Relaxed structures from a DFT study of Ti(OiPr)4 adsorbed on bare Mo(110)

They can include metastable forms and reference structures, such as a clean host or a free molecule. Learned potentials proposed many of the starting structures, and made any amorphous part.

A slab (C12H28Mo88O4Ti), relaxed in r2SCAN+rVV10 with the first 44 atoms held:
133
Lattice="12.9631 0 0 -6.1003 11.8623 0 0 0 31" pbc="T T F"
Mo 6.482 0 5
Mo 9.15 0.539 5
Mo 11.819 1.078 5
Mo 1.525 1.618 5
Mo 4.194 2.157 5
Mo 6.863 2.696 5
Mo 9.532 3.235 5
Mo -0.762 3.774 5
Mo 1.906 4.314 5
Mo 4.575 4.853 5
Mo 7.244 5.392 5
Mo -3.05 5.931 5
Mo -0.381 6.47 5
Mo 2.288 7.01 5
Mo 4.957 7.549 5
Mo 7.625 8.088 5
Mo -2.669 8.627 5
Mo 0 9.166 5
Mo 2.669 9.706 5
Mo 5.338 10.245 5
Mo -4.957 10.784 5
Mo -2.288 11.323 5
Mo 0 0 7.223
Mo 2.669 0.539 7.223
Mo 5.338 1.078 7.223
Mo 8.007 1.618 7.223
Mo 10.676 2.157 7.223
Mo 0.381 2.696 7.223
Mo 3.05 3.235 7.223
Mo 5.719 3.774 7.223
Mo 8.388 4.314 7.223
Mo -1.906 4.853 7.223
Mo 0.763 5.392 7.223
Mo 3.431 5.931 7.223
Mo 6.1 6.47 7.223
Mo 8.769 7.01 7.223
Mo -1.525 7.549 7.223
Mo 1.144 8.088 7.223
Mo 3.813 8.627 7.223
Mo 6.482 9.166 7.223
Mo -3.813 9.706 7.223
Mo -1.144 10.245 7.223
Mo 1.525 10.784 7.223
Mo 4.194 11.323 7.223
Mo 9.533 3.228 9.444
Mo 1.896 4.31 9.447
Mo 4.953 7.551 9.447
Mo 6.482 0.008 9.451
Mo 9.146 0.535 9.46
Mo 11.822 1.07 9.465
Mo 1.526 1.615 9.459
Mo 4.206 2.162 9.455
Mo 6.874 2.713 9.476
Mo -0.77 3.773 9.455
Mo 4.587 4.854 9.471
Mo 7.249 5.403 9.493
Mo 9.896 5.923 9.475
Mo -0.388 6.475 9.454
Mo 2.285 7.009 9.454
Mo 7.614 8.084 9.461
Mo -2.681 8.617 9.469
Mo 0.003 9.167 9.457
Mo 2.672 9.709 9.459
Mo 5.342 10.241 9.462
Mo -4.952 10.783 9.463
Mo -2.283 11.323 9.454
Mo 3.376 5.939 11.538
Mo 0.006 -0.001 11.604
Mo 2.676 0.558 11.592
Mo 5.338 1.103 11.608
Mo 8.001 1.576 11.577
Mo 10.7 2.117 11.574
Mo 0.385 2.688 11.601
Mo 3.021 3.213 11.588
Mo 5.662 3.78 11.648
Mo -1.869 4.836 11.559
Mo 0.752 5.375 11.586
Mo -1.496 7.556 11.597
Mo 1.148 8.108 11.575
Mo 3.813 8.637 11.587
Mo 6.459 9.153 11.593
Mo -3.816 9.726 11.593
Mo -1.124 10.273 11.569
Mo 1.522 10.785 11.611
Mo 4.204 11.317 11.6
Mo 8.46 4.255 11.694
Mo 6.123 6.491 11.685
Mo 8.76 7.02 11.744
O 5.671 5.27 13.517
H 3.618 5.145 13.599
O 8.426 4.142 13.824
H -1.422 8.208 13.808
O 9.005 7.034 13.87
H -3.297 9.774 13.879
H 9.459 2.413 14.105
Ti 7.539 5.796 14.085
C 4.456 5.328 14.32
H 4.514 7.486 14.326
H 4.552 3.215 14.725
C 9.052 3.214 14.743
H -2.045 4.278 14.724
H -1.494 6.63 14.668
C -1.79 7.677 14.712
H 8.139 9.361 14.725
C -3.737 9.278 14.767
C -3.287 7.835 14.854
C 4.238 6.664 14.994
H 7.207 2.161 15.064
H 3.176 6.771 15.227
C 4.444 4.155 15.273
C 10.188 3.914 15.454
H -1.268 8.16 15.543
H -3.369 9.852 15.621
C 7.997 2.631 15.655
H 3.499 4.131 15.82
O 7.254 6.129 15.849
H -3.594 7.423 15.822
H 4.807 6.746 15.917
H 5.264 4.248 15.99
H 9.815 4.756 16.042
H 10.699 3.218 16.123
H 8.442 1.871 16.3
H 7.557 3.41 16.281
H 6.172 8.427 16.54
H 7.844 8.507 17.107
C 6.988 6.523 17.176
C 6.874 8.037 17.278
H 6.022 6.078 17.46
H 9.031 6.399 17.87
H 8.122 4.887 18.031
C 8.054 5.972 18.111
H 6.527 8.324 18.272
H 7.816 6.228 19.145

A slab (C12H28Mo88O4Ti), relaxed in r2SCAN+rVV10 with the first 44 atoms held:
133
Lattice="12.9631 0 0 -6.1003 11.8623 0 0 0 31" pbc="T T F"
Mo 6.482 0 5
Mo 9.15 0.539 5
Mo 11.819 1.078 5
Mo 1.525 1.618 5
Mo 4.194 2.157 5
Mo 6.863 2.696 5
Mo 9.532 3.235 5
Mo -0.762 3.774 5
Mo 1.906 4.314 5
Mo 4.575 4.853 5
Mo 7.244 5.392 5
Mo -3.05 5.931 5
Mo -0.381 6.47 5
Mo 2.288 7.01 5
Mo 4.957 7.549 5
Mo 7.625 8.088 5
Mo -2.669 8.627 5
Mo 0 9.166 5
Mo 2.669 9.706 5
Mo 5.338 10.245 5
Mo -4.957 10.784 5
Mo -2.288 11.323 5
Mo 0 0 7.223
Mo 2.669 0.539 7.223
Mo 5.338 1.078 7.223
Mo 8.007 1.618 7.223
Mo 10.676 2.157 7.223
Mo 0.381 2.696 7.223
Mo 3.05 3.235 7.223
Mo 5.719 3.774 7.223
Mo 8.388 4.314 7.223
Mo -1.906 4.853 7.223
Mo 0.763 5.392 7.223
Mo 3.431 5.931 7.223
Mo 6.1 6.47 7.223
Mo 8.769 7.01 7.223
Mo -1.525 7.549 7.223
Mo 1.144 8.088 7.223
Mo 3.813 8.627 7.223
Mo 6.482 9.166 7.223
Mo -3.813 9.706 7.223
Mo -1.144 10.245 7.223
Mo 1.525 10.784 7.223
Mo 4.194 11.323 7.223
Mo 2.28 6.998 9.444
Mo 4.954 7.558 9.446
Mo 6.481 0.005 9.452
Mo 9.149 0.535 9.46
Mo 11.825 1.071 9.462
Mo 1.525 1.619 9.465
Mo 4.204 2.158 9.455
Mo 6.88 2.715 9.476
Mo 9.537 3.231 9.458
Mo -0.761 3.772 9.46
Mo 1.909 4.31 9.452
Mo 4.591 4.854 9.47
Mo 7.261 5.401 9.458
Mo 9.904 5.91 9.466
Mo -0.392 6.475 9.452
Mo 7.612 8.087 9.487
Mo -2.681 8.623 9.458
Mo -0.001 9.17 9.452
Mo 2.658 9.706 9.45
Mo 5.341 10.244 9.469
Mo -4.966 10.78 9.47
Mo -2.289 11.325 9.453
Mo 3.749 8.631 11.53
Mo 2.672 0.55 11.588
Mo 5.336 1.098 11.599
Mo 7.989 1.59 11.579
Mo 10.691 2.131 11.568
Mo 0.398 2.68 11.587
Mo 3.047 3.238 11.601
Mo 5.716 3.83 11.622
Mo -1.864 4.839 11.588
Mo 0.77 5.387 11.599
Mo 3.362 5.891 11.603
Mo -1.481 7.562 11.578
Mo 1.122 8.081 11.59
Mo -3.789 9.728 11.619
Mo -1.12 10.257 11.582
Mo 1.51 10.799 11.593
Mo 4.199 11.319 11.573
Mo 6.861 11.831 11.608
Mo 8.396 4.292 11.75
Mo 6.004 6.489 11.654
Mo 8.85 7.029 11.677
Mo 6.533 9.146 11.659
O 6.079 7.712 13.51
H 4.303 8.804 13.545
O 8.512 4.364 13.825
O 8.749 7.121 13.807
H -3.176 9.722 13.78
H -1.722 4.031 13.924
Ti 7.25 5.876 13.899
H 10.041 1.943 14.005
H 3.92 6.32 14.232
C 4.952 8.221 14.256
H 8.374 1.868 14.605
H 5.975 2.712 14.57
H -2.421 7.623 14.648
H -4.779 9.561 14.597
C -3.717 9.327 14.665
H 5.963 10.069 14.717
C 9.362 2.292 14.798
C -2.252 4.402 14.822
H -2.272 5.49 14.793
C -3.49 7.837 14.811
C 9.319 3.805 14.871
C 4.085 7.17 14.907
H 3.111 7.604 15.14
C 5.439 9.264 15.24
O 6.32 5.222 15.309
H 4.441 4.46 15.497
H -3.285 9.876 15.506
C 5.868 2.877 15.647
H 9.742 1.88 15.736
H -1.652 4.079 15.676
H 8.818 4.095 15.804
H 4.545 6.796 15.82
H 4.59 9.696 15.774
C 5.44 4.306 15.93
H 5.122 2.174 16.023
H 6.112 8.805 15.969
H 6.823 2.661 16.132
C 9.05 7.346 16.186
H 9.196 6.27 16.288
H 7.994 7.566 16.363
H -3.327 7.844 16.96
C 5.398 4.593 17.422
H 5.079 5.617 17.62
H 4.705 3.913 17.923
H 6.392 4.454 17.854

A slab (C12H28Mo88O4Ti), relaxed in r2SCAN+rVV10 with the first 44 atoms held:
133
Lattice="12.9631 0 0 -6.1003 11.8623 0 0 0 31" pbc="T T F"
Mo 6.482 0 5
Mo 9.15 0.539 5
Mo 11.819 1.078 5
Mo 1.525 1.618 5
Mo 4.194 2.157 5
Mo 6.863 2.696 5
Mo 9.532 3.235 5
Mo -0.762 3.774 5
Mo 1.906 4.314 5
Mo 4.575 4.853 5
Mo 7.244 5.392 5
Mo -3.05 5.931 5
Mo -0.381 6.47 5
Mo 2.288 7.01 5
Mo 4.957 7.549 5
Mo 7.625 8.088 5
Mo -2.669 8.627 5
Mo 0 9.166 5
Mo 2.669 9.706 5
Mo 5.338 10.245 5
Mo -4.957 10.784 5
Mo -2.288 11.323 5
Mo 0 0 7.223
Mo 2.669 0.539 7.223
Mo 5.338 1.078 7.223
Mo 8.007 1.618 7.223
Mo 10.676 2.157 7.223
Mo 0.381 2.696 7.223
Mo 3.05 3.235 7.223
Mo 5.719 3.774 7.223
Mo 8.388 4.314 7.223
Mo -1.906 4.853 7.223
Mo 0.763 5.392 7.223
Mo 3.431 5.931 7.223
Mo 6.1 6.47 7.223
Mo 8.769 7.01 7.223
Mo -1.525 7.549 7.223
Mo 1.144 8.088 7.223
Mo 3.813 8.627 7.223
Mo 6.482 9.166 7.223
Mo -3.813 9.706 7.223
Mo -1.144 10.245 7.223
Mo 1.525 10.784 7.223
Mo 4.194 11.323 7.223
Mo 9.536 3.228 9.447
Mo 4.952 7.547 9.443
Mo -2.29 11.32 9.447
Mo 0.374 11.855 9.439
Mo 9.147 0.534 9.458
Mo 11.827 1.079 9.467
Mo 1.529 1.621 9.463
Mo 4.2 2.167 9.454
Mo 6.865 2.707 9.468
Mo -0.766 3.779 9.461
Mo 1.905 4.316 9.458
Mo 4.594 4.866 9.477
Mo 7.26 5.394 9.491
Mo 9.907 5.92 9.462
Mo -0.389 6.473 9.461
Mo 2.283 7.002 9.457
Mo 7.617 8.076 9.475
Mo -2.684 8.617 9.468
Mo -0.005 9.162 9.452
Mo 2.667 9.699 9.46
Mo 5.339 10.25 9.464
Mo -4.949 10.786 9.457
Mo 8.007 1.564 11.536
Mo -0.007 0.018 11.601
Mo 2.669 0.561 11.589
Mo 5.314 1.049 11.579
Mo 10.687 2.159 11.585
Mo 0.386 2.703 11.6
Mo 3.07 3.241 11.606
Mo -1.91 4.831 11.594
Mo 0.767 5.377 11.601
Mo 3.391 5.921 11.578
Mo -1.507 7.542 11.596
Mo 1.148 8.092 11.588
Mo 3.78 8.649 11.57
Mo 6.464 9.204 11.557
Mo -3.813 9.741 11.596
Mo -1.118 10.26 11.573
Mo 1.512 10.766 11.604
Mo 4.199 11.319 11.592
Mo 5.73 3.728 11.652
Mo 8.41 4.337 11.683
Mo 6.039 6.528 11.692
Mo 8.779 6.994 11.748
O 7.237 3.813 13.523
H 7.293 1.752 13.603
O 5.911 6.489 13.817
H -3.192 9.865 13.803
O 8.766 7.255 13.873
H -1.518 8.074 13.92
Ti 7.619 5.716 14.083
H 4.087 7.348 14.077
C 7.399 2.606 14.322
H 9.543 2.848 14.333
H -4.79 9.693 14.614
H 5.284 2.507 14.715
C 4.91 7.005 14.726
C -3.726 9.473 14.695
H -1.844 6.559 14.816
C -1.998 7.638 14.817
H 5.786 8.965 14.761
C -3.469 7.992 14.864
C 8.746 2.507 15.001
H 4.027 5.063 14.988
H 8.943 1.46 15.241
C 6.227 2.485 15.269
C 5.483 8.189 15.471
H -3.31 10.039 15.532
C 4.408 5.881 15.604
H -1.467 8.074 15.667
H 6.288 1.542 15.815
H -3.883 7.672 15.827
H 8.776 3.088 15.92
O 7.944 5.465 15.855
H 6.239 3.31 15.985
H 6.348 7.887 16.066
H 4.731 8.616 16.138
H 5.211 5.501 16.24
H 3.597 6.24 16.241
H 10.303 4.586 16.636
C 8.313 5.235 17.197
H -2.749 6.263 17.189
C 9.827 5.256 17.353
H 7.947 4.233 17.468
H 7.985 7.259 17.878
H 6.556 6.221 17.995
C 7.639 6.249 18.11
H 10.106 4.943 18.36
H 7.882 6.036 19.152

A slab (C12H28Mo88O4Ti), relaxed in r2SCAN+rVV10 with the first 44 atoms held:
133
Lattice="12.9631 0 0 -6.1003 11.8623 0 0 0 31" pbc="T T F"
Mo 6.482 0 5
Mo 9.15 0.539 5
Mo 11.819 1.078 5
Mo 1.525 1.618 5
Mo 4.194 2.157 5
Mo 6.863 2.696 5
Mo 9.532 3.235 5
Mo -0.762 3.774 5
Mo 1.906 4.314 5
Mo 4.575 4.853 5
Mo 7.244 5.392 5
Mo -3.05 5.931 5
Mo -0.381 6.47 5
Mo 2.288 7.01 5
Mo 4.957 7.549 5
Mo 7.625 8.088 5
Mo -2.669 8.627 5
Mo 0 9.166 5
Mo 2.669 9.706 5
Mo 5.338 10.245 5
Mo -4.957 10.784 5
Mo -2.288 11.323 5
Mo 0 0 7.223
Mo 2.669 0.539 7.223
Mo 5.338 1.078 7.223
Mo 8.007 1.618 7.223
Mo 10.676 2.157 7.223
Mo 0.381 2.696 7.223
Mo 3.05 3.235 7.223
Mo 5.719 3.774 7.223
Mo 8.388 4.314 7.223
Mo -1.906 4.853 7.223
Mo 0.763 5.392 7.223
Mo 3.431 5.931 7.223
Mo 6.1 6.47 7.223
Mo 8.769 7.01 7.223
Mo -1.525 7.549 7.223
Mo 1.144 8.088 7.223
Mo 3.813 8.627 7.223
Mo 6.482 9.166 7.223
Mo -3.813 9.706 7.223
Mo -1.144 10.245 7.223
Mo 1.525 10.784 7.223
Mo 4.194 11.323 7.223
Mo 9.536 3.238 9.449
Mo -2.67 8.63 9.447
Mo 9.147 0.539 9.463
Mo 11.819 1.083 9.462
Mo 1.526 1.617 9.455
Mo 4.209 2.168 9.464
Mo 6.872 2.708 9.472
Mo -0.759 3.78 9.46
Mo 1.911 4.307 9.46
Mo 4.587 4.867 9.46
Mo 7.222 5.377 9.472
Mo 9.894 5.921 9.474
Mo -0.383 6.47 9.457
Mo 2.29 7.005 9.458
Mo 4.957 7.553 9.454
Mo 7.617 8.072 9.473
Mo -0.002 9.165 9.461
Mo 2.667 9.704 9.465
Mo 5.342 10.248 9.463
Mo -4.953 10.784 9.454
Mo -2.289 11.325 9.452
Mo 0.377 11.856 9.457
Mo 0.008 0.006 11.613
Mo 2.647 0.53 11.59
Mo 5.322 1.05 11.58
Mo 8.03 1.597 11.558
Mo 10.7 2.138 11.576
Mo 0.385 2.688 11.595
Mo 3.022 3.244 11.573
Mo -1.865 4.853 11.586
Mo 0.761 5.399 11.605
Mo 3.413 5.938 11.575
Mo 8.799 7.036 11.553
Mo -1.516 7.559 11.599
Mo 1.137 8.081 11.596
Mo 3.794 8.639 11.58
Mo 6.492 9.206 11.574
Mo -3.796 9.723 11.6
Mo -1.148 10.235 11.6
Mo 1.523 10.774 11.601
Mo 4.19 11.324 11.591
Mo 5.739 3.793 11.736
Mo 8.415 4.287 11.709
Mo 6.057 6.463 11.72
H 5.068 1.478 13.733
O 5.619 3.457 13.845
H -2.292 4.497 13.842
O 6.426 6.798 13.823
H 6.327 8.849 13.794
O 8.622 4.548 13.853
Ti 6.8 4.955 14.199
H 4.073 7.92 14.239
H 7.426 1.616 14.494
C 5.362 2.219 14.518
C 6.204 8.026 14.539
C 9.857 4.517 14.601
H 9.846 2.371 14.721
H 3.293 2.715 14.811
H -2.98 6.652 14.758
C 4.787 8.075 15.057
H 8.257 8.249 15.127
C 6.598 1.685 15.206
C 4.147 2.377 15.405
C 9.943 3.232 15.389
C -2.954 5.779 15.415
H 4.583 9.047 15.51
H 6.406 0.679 15.584
C 7.269 8.235 15.59
H 4.624 7.291 15.797
H 3.889 1.42 15.863
H 10.909 3.17 15.893
H -1.99 5.772 15.927
H 6.898 2.325 16.036
O 6.665 4.92 16.015
H 9.148 3.19 16.137
H 7.109 9.195 16.084
H 4.338 3.108 16.191
H 9.214 5.859 16.157
H 7.231 7.44 16.336
H 4.282 5.289 17.093
C 6.339 4.67 17.365
H 6.103 3.6 17.457
C 5.112 5.467 17.778
H 5.336 6.536 17.784
H 8.401 4.386 17.966
H 7.794 6.033 18.197
C 7.532 4.974 18.258
H 4.8 5.178 18.783
H 7.291 4.742 19.297

The free adsorbate (C12H28O4Ti), relaxed in r2SCAN+rVV10:
45
C12H28O4Ti
Ti -0.288 0.049 -0.602
C 0.616 0.61 2.968
C -0.778 0.61 2.363
C -1.312 2.017 2.152
O -0.761 -0.089 1.134
H 0.977 -0.411 3.099
H 1.305 1.143 2.307
H 0.618 1.105 3.941
H -1.458 0.062 3.03
H -0.647 2.568 1.482
H -2.305 1.985 1.702
H -1.377 2.553 3.1
C 2.773 1.424 -2.141
C 2.175 1.76 -0.786
C 2.377 3.216 -0.405
O 0.783 1.49 -0.805
H 2.584 0.378 -2.389
H 2.318 2.049 -2.913
H 3.851 1.595 -2.142
H 2.646 1.124 -0.022
H 1.928 3.423 0.567
H 3.44 3.458 -0.356
H 1.904 3.862 -1.148
C -3.993 0.366 -0.737
C -3.058 -0.292 -1.738
C -2.996 -1.8 -1.554
O -1.768 0.273 -1.623
H -5.012 -0.008 -0.852
H -3.656 0.149 0.28
H -4 1.448 -0.877
H -3.408 -0.071 -2.755
H -2.675 -2.039 -0.535
H -2.285 -2.242 -2.253
H -3.976 -2.253 -1.717
C 0.383 -3.412 0.304
C 1.309 -2.569 -0.557
C 2.54 -2.107 0.207
O 0.611 -1.447 -1.059
H 0.899 -4.299 0.674
H -0.486 -3.731 -0.273
H 0.035 -2.825 1.157
H 1.628 -3.158 -1.427
H 3.125 -2.959 0.558
H 3.176 -1.49 -0.431
H 2.237 -1.514 1.074

A slab (C12H28Mo88O4Ti), relaxed in rev-vdW-DF2 with the first 44 atoms held:
133
Lattice="12.98 0 0 -6.1082 11.8777 0 0 0 31.0403" pbc="T T F"
Mo 6.49 0 5.006
Mo 9.162 0.54 5.006
Mo 11.834 1.079 5.006
Mo 1.527 1.62 5.006
Mo 4.199 2.16 5.006
Mo 6.872 2.7 5.006
Mo 9.544 3.239 5.006
Mo -0.763 3.779 5.006
Mo 1.909 4.32 5.006
Mo 4.581 4.859 5.006
Mo 7.253 5.399 5.006
Mo -3.054 5.939 5.006
Mo -0.382 6.478 5.006
Mo 2.291 7.019 5.006
Mo 4.963 7.559 5.006
Mo 7.635 8.098 5.006
Mo -2.673 8.638 5.006
Mo 0 9.178 5.006
Mo 2.673 9.719 5.006
Mo 5.345 10.258 5.006
Mo -4.963 10.798 5.006
Mo -2.291 11.338 5.006
Mo 0 0 7.232
Mo 2.672 0.54 7.232
Mo 5.345 1.079 7.232
Mo 8.017 1.62 7.232
Mo 10.69 2.16 7.232
Mo 0.381 2.7 7.232
Mo 3.054 3.239 7.232
Mo 5.726 3.779 7.232
Mo 8.399 4.32 7.232
Mo -1.909 4.859 7.232
Mo 0.764 5.399 7.232
Mo 3.435 5.939 7.232
Mo 6.108 6.478 7.232
Mo 8.78 7.019 7.232
Mo -1.527 7.559 7.232
Mo 1.145 8.098 7.232
Mo 3.818 8.638 7.232
Mo 6.49 9.178 7.232
Mo -3.818 9.719 7.232
Mo -1.146 10.258 7.232
Mo 1.527 10.798 7.232
Mo 4.199 11.338 7.232
Mo 6.491 0.008 9.462
Mo 9.159 0.535 9.469
Mo 11.836 1.072 9.475
Mo 1.528 1.615 9.469
Mo 4.213 2.165 9.467
Mo 6.884 2.719 9.488
Mo 9.544 3.233 9.455
Mo -0.77 3.778 9.466
Mo 1.899 4.315 9.456
Mo 4.595 4.862 9.48
Mo 7.258 5.412 9.507
Mo 9.906 5.93 9.489
Mo -0.389 6.483 9.464
Mo 2.286 7.019 9.462
Mo 4.959 7.56 9.46
Mo 7.624 8.09 9.475
Mo -2.685 8.627 9.478
Mo 0.001 9.181 9.466
Mo 2.675 9.721 9.47
Mo 5.351 10.254 9.473
Mo -4.959 10.796 9.473
Mo -2.288 11.34 9.464
Mo 3.379 5.948 11.544
Mo 2.677 0.557 11.605
Mo 5.345 1.105 11.621
Mo 8.011 1.574 11.586
Mo 10.713 2.12 11.585
Mo 0.384 2.691 11.614
Mo 3.023 3.218 11.597
Mo -1.868 4.843 11.573
Mo 0.752 5.384 11.6
Mo -1.498 7.564 11.603
Mo 1.148 8.116 11.588
Mo 3.817 8.649 11.599
Mo 6.468 9.166 11.609
Mo -3.822 9.738 11.599
Mo -1.126 10.286 11.581
Mo 1.526 10.797 11.623
Mo 4.209 11.332 11.614
Mo -6.103 11.876 11.617
Mo 5.668 3.787 11.664
Mo 8.47 4.262 11.709
Mo 6.133 6.499 11.704
Mo 8.771 7.027 11.768
O 5.674 5.281 13.54
H 3.607 5.178 13.616
O 8.455 4.122 13.843
H -1.403 8.185 13.845
O 9.012 7.049 13.899
H -3.307 9.785 13.926
H 9.475 2.367 14.076
Ti 7.56 5.781 14.108
C 4.451 5.352 14.347
H 4.511 7.518 14.329
H 4.515 3.225 14.741
C 9.066 3.156 14.744
H -1.495 6.601 14.716
H -2.026 4.203 14.77
C -1.782 7.66 14.757
C -3.723 9.286 14.833
H -4.817 9.38 14.825
C -3.283 7.835 14.899
H 7.204 2.092 15.005
C 4.245 6.697 15.016
C 4.42 4.171 15.298
H 3.178 6.809 15.266
C 10.21 3.818 15.488
C 7.994 2.543 15.625
H -1.254 8.141 15.596
H -3.32 9.855 15.687
H 3.464 4.157 15.843
O 7.279 6.094 15.889
H 4.832 6.791 15.936
H -3.597 7.406 15.866
H 5.242 4.244 16.026
H 10.714 3.083 16.134
H 9.846 4.647 16.113
H 8.434 1.752 16.251
H 7.543 3.303 16.281
H 6.235 8.403 16.654
C 7.009 6.45 17.233
H 7.912 8.43 17.254
C 6.924 7.967 17.391
H 6.023 6.014 17.494
H 9.053 6.248 17.941
H 8.093 4.748 18.052
C 8.055 5.84 18.163
H 6.563 8.222 18.398
H 7.813 6.074 19.21

A slab (C12H28Mo88O4Ti), relaxed in vdW-DF2 with the first 44 atoms held:
133
Lattice="13.3105 0 0 -6.2638 12.1802 0 0 0 31.8308" pbc="T T F"
Mo 6.656 0 5.134
Mo 9.395 0.553 5.134
Mo 12.136 1.107 5.134
Mo 1.566 1.661 5.134
Mo 4.306 2.215 5.134
Mo 7.047 2.768 5.134
Mo 9.787 3.322 5.134
Mo -0.782 3.875 5.134
Mo 1.957 4.43 5.134
Mo 4.698 4.983 5.134
Mo 7.438 5.536 5.134
Mo -3.132 6.09 5.134
Mo -0.391 6.643 5.134
Mo 2.349 7.198 5.134
Mo 5.09 7.751 5.134
Mo 7.829 8.305 5.134
Mo -2.741 8.858 5.134
Mo 0 9.412 5.134
Mo 2.74 9.966 5.134
Mo 5.481 10.52 5.134
Mo -5.09 11.073 5.134
Mo -2.349 11.626 5.134
Mo 0 0 7.417
Mo 2.74 0.553 7.417
Mo 5.481 1.107 7.417
Mo 8.222 1.661 7.417
Mo 10.962 2.215 7.417
Mo 0.391 2.768 7.417
Mo 3.132 3.322 7.417
Mo 5.872 3.875 7.417
Mo 8.613 4.43 7.417
Mo -1.957 4.983 7.417
Mo 0.783 5.536 7.417
Mo 3.523 6.09 7.417
Mo 6.264 6.643 7.417
Mo 9.004 7.198 7.417
Mo -1.566 7.751 7.417
Mo 1.175 8.305 7.417
Mo 3.915 8.858 7.417
Mo 6.656 9.412 7.417
Mo -3.915 9.966 7.417
Mo -1.175 10.52 7.417
Mo 1.566 11.073 7.417
Mo 4.306 11.626 7.417
Mo 6.654 0.003 9.703
Mo 9.392 0.552 9.714
Mo 12.134 1.104 9.717
Mo 1.566 1.658 9.715
Mo 4.305 2.21 9.698
Mo 7.059 2.79 9.73
Mo 9.782 3.321 9.707
Mo -0.79 3.878 9.714
Mo 1.953 4.428 9.707
Mo 4.718 5.001 9.726
Mo 7.461 5.565 9.748
Mo 10.153 6.079 9.745
Mo -0.397 6.648 9.71
Mo 2.344 7.193 9.71
Mo 5.091 7.748 9.709
Mo 7.816 8.283 9.733
Mo -2.756 8.842 9.722
Mo 0.001 9.415 9.707
Mo 2.745 9.964 9.713
Mo 5.489 10.518 9.715
Mo -5.082 11.073 9.716
Mo -2.344 11.629 9.705
Mo 5.849 3.837 11.846
Mo 0.004 0.01 11.915
Mo 2.748 0.57 11.905
Mo 5.476 1.098 11.913
Mo 8.224 1.616 11.874
Mo 10.98 2.187 11.89
Mo 0.394 2.765 11.906
Mo 3.116 3.304 11.9
Mo -1.937 4.959 11.869
Mo 0.783 5.525 11.902
Mo 3.478 6.085 11.857
Mo -1.536 7.749 11.879
Mo 1.181 8.315 11.886
Mo 3.898 8.877 11.887
Mo 6.627 9.422 11.883
Mo -3.92 9.998 11.877
Mo -1.152 10.542 11.879
Mo 1.563 11.07 11.922
Mo 4.315 11.626 11.904
Mo 8.645 4.392 12.062
Mo 6.268 6.693 12.082
Mo 8.98 7.21 12.091
H 3.849 6.059 14.201
O 5.904 6.266 14.228
O 8.524 4.278 14.314
H -1.39 8.198 14.348
O 9.232 7.329 14.358
H 9.376 2.42 14.54
H -3.287 10.004 14.513
Ti 7.81 6.038 14.648
C 4.638 6.153 14.97
H 4.433 8.307 15.102
C 9.047 3.217 15.216
H 4.781 3.998 15.161
H -1.609 6.653 15.209
H 11.03 4.091 15.287
C -1.803 7.725 15.252
C -3.294 8.017 15.411
C -3.634 9.508 15.428
H 7.089 2.326 15.475
H -4.711 9.664 15.52
C 4.609 4.867 15.801
C 4.363 7.435 15.757
C 10.26 3.749 15.984
C 7.913 2.687 16.095
H -1.25 8.148 16.097
H 3.351 7.401 16.171
H 3.624 4.755 16.264
H -3.629 7.563 16.345
H -3.135 9.998 16.269
O 7.693 6.209 16.499
H 10.688 2.95 16.596
H 9.977 4.575 16.64
H 5.365 4.883 16.587
H 5.071 7.555 16.578
H 8.278 1.85 16.697
H 7.54 3.462 16.767
H 6.904 8.621 17.315
C 7.378 6.561 17.861
H 6.341 6.246 18.041
H 8.506 8.422 18.041
C 7.469 8.082 18.077
H 8.195 4.712 18.681
H 9.342 6.063 18.656
C 8.297 5.788 18.823
H 7.06 8.342 19.057
H 8.039 6.025 19.859
